Relaxed surfaces of Ba3Al2O6 (I4/mmm)

Miller indices refer to the conventional cell with roughly a = 3.9 Å, c = 21.7 Å. A slab's termination, or an adsorbate's site, needn't be the most stable one. Unless it was free, the lattice is the bulk crystal's, which may come from another functional.

A (211) slab (12 Al, 18 Ba and 36 O atoms), relaxed in r2SCAN+rVV10 with the first 28 atoms held:
66
Lattice="8.6189 0 0 2.5857 10.8655 0 0 0 27.5254" pbc="T T F"
O 7.757 4.264 11.721
O 3.448 2.109 11.893
Al 7.757 2.477 11.864
Al 10.343 8.799 12.225
O 6.033 9.167 12.196
O 1.724 7.012 12.367
Ba 1.724 4.23 12.589
O 6.033 2.178 12.752
Ba 1.724 0.273 12.904
O 8.619 9.235 13.055
Ba 4.309 7.182 13.218
O 4.309 4.401 13.44
O 8.619 2.246 13.611
Al 4.309 2.614 13.582
Al 6.895 8.935 13.944
O 2.586 9.303 13.914
O 6.895 7.148 14.086
Ba 6.895 4.367 14.307
O 2.586 2.314 14.47
Ba 6.895 0.41 14.622
O 5.171 9.372 14.773
Ba 9.481 7.319 14.937
O 9.481 4.538 15.158
O 5.171 2.383 15.33
Al 0.862 2.75 15.3
O 7.757 9.44 15.633
Al 3.448 9.072 15.662
O 3.448 7.285 15.804
O 9.874 8.687 7.907
Al 8.609 8.197 8.988
Ba 8.707 3.854 9.116
O 8.609 6.389 9.105
Ba 2.597 6.869 9.065
Ba 2.536 10.545 9.374
O 2.734 3.375 9.499
O 7.023 8.815 9.512
O 2.631 0.169 10.091
O 6.908 2.164 10.166
O 4.152 8.314 10.298
Al 2.446 1.916 10.441
Al 5.583 9.287 10.423
O 9.564 8.606 10.487
Ba 5.132 3.791 10.69
O 0.791 2.169 10.982
Ba 5.527 0.064 11.115
Ba 7.795 6.953 11.546
O 10.669 10.548 11.737
O 0.535 1.001 15.789
Ba 3.41 4.596 15.979
Ba 3.092 0.619 16.41
O 10.414 9.381 16.544
Ba 6.072 7.758 16.836
O 1.64 2.943 17.038
Al 5.622 2.262 17.102
Al 8.759 9.633 17.084
O 7.053 3.235 17.227
O 5.988 0.515 17.434
O 4.297 9.386 17.36
O 4.181 2.734 18.013
O 8.47 8.174 18.026
Ba 8.669 1.004 18.151
O 2.595 5.161 18.421
Ba 2.497 7.695 18.41
Al 2.596 3.352 18.537
Ba 8.608 4.68 18.46
O 1.331 2.862 19.618

A (001) slab (2 Al, 3 Ba and 6 O atoms), relaxed in r2SCAN+rVV10:
11
Lattice="3.8545 0 0 0 3.8545 0 0 0 23.9435" pbc="T T F"
O 0 0 7.912
Ba 1.927 1.927 7.995
Al 0 0 9.689
O 1.927 0 10.06
O 0 1.927 10.06
Ba 1.927 1.927 11.972
O 1.927 0 13.884
O 0 1.927 13.884
Al 0 0 14.254
Ba 1.927 1.927 15.949
O 0 0 16.031

A (211) slab (12 Al, 18 Ba and 36 O atoms), relaxed in r2SCAN+rVV10 with the first 26 atoms held:
66
Lattice="8.6189 0 0 2.5857 10.8655 0 0 0 25.8071" pbc="T T F"
O 3.448 2.109 11.034
Al 7.757 2.477 11.004
O 6.033 9.167 11.337
Al 10.343 8.799 11.366
O 1.724 7.012 11.508
Ba 1.724 4.23 11.729
O 6.033 2.178 11.893
Ba 1.724 0.273 12.044
O 8.619 9.235 12.196
Ba 4.309 7.182 12.359
O 4.309 4.401 12.581
Al 4.309 2.614 12.723
O 8.619 2.246 12.752
Al 6.895 8.935 13.084
O 2.586 9.303 13.055
O 6.895 7.148 13.227
Ba 6.895 4.367 13.448
O 2.586 2.314 13.611
Ba 6.895 0.41 13.763
O 5.171 9.372 13.914
Ba 9.481 7.319 14.078
O 9.481 4.538 14.299
Al 0.862 2.75 14.441
O 5.171 2.383 14.47
Al 3.448 9.072 14.803
O 7.757 9.44 14.773
O 9.876 8.854 7.42
Al 8.489 8.044 7.901
O 8.751 6.377 8.232
Ba 2.927 10.839 8.234
Ba 8.65 3.855 8.27
O 2.834 0.951 8.525
Ba 2.829 6.84 8.485
O 7.133 8.665 8.754
O 4.103 8.866 8.999
O 2.553 3.984 9.074
O 6.946 2.219 9.326
Al 2.476 2.251 9.548
Al 5.606 8.456 9.679
Ba 5.288 0.216 9.931
Ba 5.174 4.04 9.929
O 5.346 6.686 9.959
O 0.8 2.145 10.181
O 10.482 10.134 10.345
Ba 7.824 6.812 10.76
O 7.783 4.298 10.899
O 3.422 7.251 14.908
Ba 3.381 4.738 15.047
O 0.723 1.415 15.462
O 10.405 9.404 15.626
O 5.859 4.864 15.848
Ba 3.331 0.467 15.876
Ba 6.031 7.509 15.878
Al 5.598 3.093 16.128
Al 8.729 9.299 16.26
O 4.258 9.33 16.481
O 8.652 7.565 16.733
O 7.102 2.683 16.808
O 4.072 2.884 17.053
Ba 8.375 4.709 17.322
O 8.371 10.599 17.282
Ba 2.555 7.695 17.537
Ba 8.278 0.71 17.573
O 2.454 5.172 17.575
Al 2.716 3.505 17.906
O 1.329 2.695 18.387
